Relaxed surfaces of AgCo2O4 (Fd-3m)

Miller indices refer to the conventional cell with roughly a = 8.3 Å. A slab's termination, or an adsorbate's site, needn't be the most stable one. Unless it was free, the lattice is the bulk crystal's, which may come from another functional.

A (100) slab with O added as an adsorbate (8 Ag, 16 Co and 33 O atoms, net moment 16.3 μB), relaxed in RPBE with the first 29 atoms held:
57
Lattice="8.5002 0 0 0 8.5002 0 0 0 22.9002" pbc="T T F"
Ag 7.438 1.063 6.066
O 2.366 0.302 6.857
O 4.009 1.823 6.857
O 6.677 4.491 6.857
O 8.198 6.134 6.857
Co 2.2 2.143 7.133
O 0.248 2.374 7.134
Co 0.018 4.325 7.133
Co 6.357 6.3 7.133
O 6.127 8.252 7.134
Co 4.175 8.482 7.133
O 1.966 4.091 7.221
O 4.409 6.534 7.221
Ag 5.315 3.185 7.837
Ag 1.06 7.44 7.837
O 1.906 2.347 9.074
O 0.222 4.031 9.074
O 6.153 6.595 9.074
O 4.47 8.278 9.074
Co 6.376 0.001 9.173
Co -0.001 2.124 9.173
Co 2.132 4.257 9.159
Co 4.243 6.368 9.159
O 8.307 0.193 9.301
O 6.568 1.932 9.301
O 4.068 4.433 9.318
O 2.307 6.193 9.318
Ag 3.188 1.063 10.2
Ag 7.438 5.313 10.2
O 6.544 0.169 11.057
O 8.32 1.928 11.082
O 2.333 4.448 11.11
O 4.063 6.186 11.103
Co 6.399 2.109 11.224
Co 4.274 4.244 11.223
Co 8.463 8.488 11.22
O 4.494 2.348 11.32
O 6.172 4.021 11.301
Co 2.125 6.4 11.255
O 0.223 6.591 11.321
O 1.861 8.329 11.431
Ag 1.238 3.011 12.525
Ag 5.427 7.27 12.541
O 6.358 2.251 13.176
O 8.215 8.195 13.167
Co 4.473 2.058 13.3
O 4.618 3.994 13.274
Co 6.583 4.152 13.26
Co 8.481 6.242 13.266
O 1.887 6.663 13.297
Co 2.348 0.172 13.428
O 4.19 0.226 13.491
O 8.396 4.408 13.513
O 6.704 5.941 13.658
O 2.717 1.974 13.756
O 0.63 0.438 13.941
Ag 3.228 5.293 14.25

A (100) slab with O added as an adsorbate (8 Ag, 16 Co and 33 O atoms, net moment 14.2 μB), relaxed in RPBE with the first 29 atoms held:
57
Lattice="8.5002 0 0 0 8.5002 0 0 0 22.9002" pbc="T T F"
Ag 7.438 1.063 6.066
O 2.366 0.302 6.857
O 4.009 1.823 6.857
O 6.677 4.491 6.857
O 8.198 6.134 6.857
Co 2.2 2.143 7.133
O 0.248 2.374 7.134
Co 0.018 4.325 7.133
Co 6.357 6.3 7.133
O 6.127 8.252 7.134
Co 4.175 8.482 7.133
O 1.966 4.091 7.221
O 4.409 6.534 7.221
Ag 5.315 3.185 7.837
Ag 1.06 7.44 7.837
O 1.906 2.347 9.074
O 0.222 4.031 9.074
O 6.153 6.595 9.074
O 4.47 8.278 9.074
Co 6.376 0.001 9.173
Co -0.001 2.124 9.173
Co 2.132 4.257 9.159
Co 4.243 6.368 9.159
O 8.307 0.193 9.301
O 6.568 1.932 9.301
O 4.068 4.433 9.318
O 2.307 6.193 9.318
Ag 3.188 1.063 10.2
Ag 7.438 5.313 10.2
O 6.561 0.182 11.09
O 8.305 1.934 11.078
O 2.317 4.445 11.098
O 4.069 6.191 11.085
Co 4.251 4.253 11.219
Co 2.14 6.358 11.231
Co 8.494 8.491 11.231
Co 6.357 2.124 11.262
O 6.148 4.006 11.273
O 0.237 6.576 11.328
O 1.905 8.249 11.313
O 4.437 2.321 11.45
Ag 0.967 3.24 12.534
Ag 5.287 7.515 12.622
O 4.466 4.187 13.096
Co 2.127 0.028 13.231
O 6.224 2.374 13.198
O 0.178 8.294 13.183
Co 6.419 4.29 13.257
Co 8.477 6.397 13.286
O 1.934 6.533 13.3
O 2.283 1.821 13.353
O 6.639 6.115 13.402
Co 4.221 2.197 13.452
O 3.935 0.296 13.568
O 8.256 4.588 13.623
Ag 2.849 4.841 14.564
O 4.071 2.668 15.053

A (100) slab with Cl added as an adsorbate (8 Ag, 1 Cl, 16 Co and 32 O atoms, net moment 14 μB), relaxed in RPBE with the first 29 atoms held:
57
Lattice="8.5002 0 0 0 8.5002 0 0 0 22.9002" pbc="T T F"
Ag 7.438 1.063 6.066
O 2.366 0.302 6.857
O 4.009 1.823 6.857
O 6.677 4.491 6.857
O 8.198 6.134 6.857
Co 2.2 2.143 7.133
O 0.248 2.374 7.134
Co 0.018 4.325 7.133
Co 6.357 6.3 7.133
O 6.127 8.252 7.134
Co 4.175 8.482 7.133
O 1.966 4.091 7.221
O 4.409 6.534 7.221
Ag 5.315 3.185 7.837
Ag 1.06 7.44 7.837
O 1.906 2.347 9.074
O 0.222 4.031 9.074
O 6.153 6.595 9.074
O 4.47 8.278 9.074
Co 6.376 0.001 9.173
Co -0.001 2.124 9.173
Co 2.132 4.257 9.159
Co 4.243 6.368 9.159
O 8.307 0.193 9.301
O 6.568 1.932 9.301
O 4.068 4.433 9.318
O 2.307 6.193 9.318
Ag 3.188 1.063 10.2
Ag 7.438 5.313 10.2
O 6.562 0.177 11.094
O 8.308 1.936 11.083
O 2.311 4.441 11.089
O 4.07 6.192 11.09
Co 4.25 4.263 11.22
Co 2.143 6.349 11.245
Co 8.486 8.496 11.242
Co 6.372 2.121 11.257
O 6.152 4.014 11.286
O 0.237 6.576 11.339
O 4.455 2.315 11.417
O 1.92 8.251 11.359
Ag 0.964 3.252 12.562
Ag 5.29 7.507 12.679
O 4.444 4.16 13.094
Co 2.132 0.063 13.175
O 6.188 2.383 13.19
O 0.192 8.301 13.181
O 2.316 1.863 13.313
Co 4.197 2.209 13.322
Co 6.393 4.272 13.274
Co 8.484 6.395 13.28
O 1.937 6.527 13.291
O 6.645 6.108 13.384
O 3.923 0.336 13.472
O 8.238 4.578 13.621
Ag 2.826 4.93 14.645
Cl 3.955 2.795 15.573

A (100) slab (8 Ag, 16 Co and 32 O atoms, net moment 15 μB), relaxed in RPBE with the first 29 atoms held:
56
Lattice="8.5002 0 0 0 8.5002 0 0 0 22.9002" pbc="T T F"
Ag 7.438 1.063 6.066
O 2.366 0.302 6.857
O 4.009 1.823 6.857
O 6.677 4.491 6.857
O 8.198 6.134 6.857
Co 2.2 2.143 7.133
O 0.248 2.374 7.134
Co 0.018 4.325 7.133
Co 6.357 6.3 7.133
O 6.127 8.252 7.134
Co 4.175 8.482 7.133
O 1.966 4.091 7.221
O 4.409 6.534 7.221
Ag 5.315 3.185 7.837
Ag 1.06 7.44 7.837
O 1.906 2.347 9.074
O 0.222 4.031 9.074
O 6.153 6.595 9.074
O 4.47 8.278 9.074
Co 6.376 0.001 9.173
Co -0.001 2.124 9.173
Co 2.132 4.257 9.159
Co 4.243 6.368 9.159
O 8.307 0.193 9.301
O 6.568 1.932 9.301
O 4.068 4.433 9.318
O 2.307 6.193 9.318
Ag 3.188 1.063 10.2
Ag 7.438 5.313 10.2
O 6.556 0.18 11.079
O 8.317 1.94 11.085
O 2.317 4.445 11.096
O 4.057 6.185 11.104
Co 8.482 0.007 11.246
Co 6.379 2.119 11.24
Co 4.25 4.25 11.227
Co 2.127 6.367 11.235
O 4.48 2.351 11.303
O 6.158 4.03 11.33
O 0.22 6.595 11.331
O 1.907 8.29 11.387
Ag 1.057 3.198 12.558
Ag 5.315 7.43 12.574
Co 2.095 0.048 13.24
O 6.206 2.279 13.174
O 0.144 8.327 13.185
Co 4.254 2.037 13.269
O 4.488 4.001 13.268
Co 6.44 4.225 13.279
Co 8.421 6.387 13.274
O 1.875 6.607 13.262
O 3.938 0.232 13.536
O 2.414 1.863 13.494
O 8.249 4.545 13.545
O 6.609 6.066 13.562
Ag 3.267 5.391 14.354
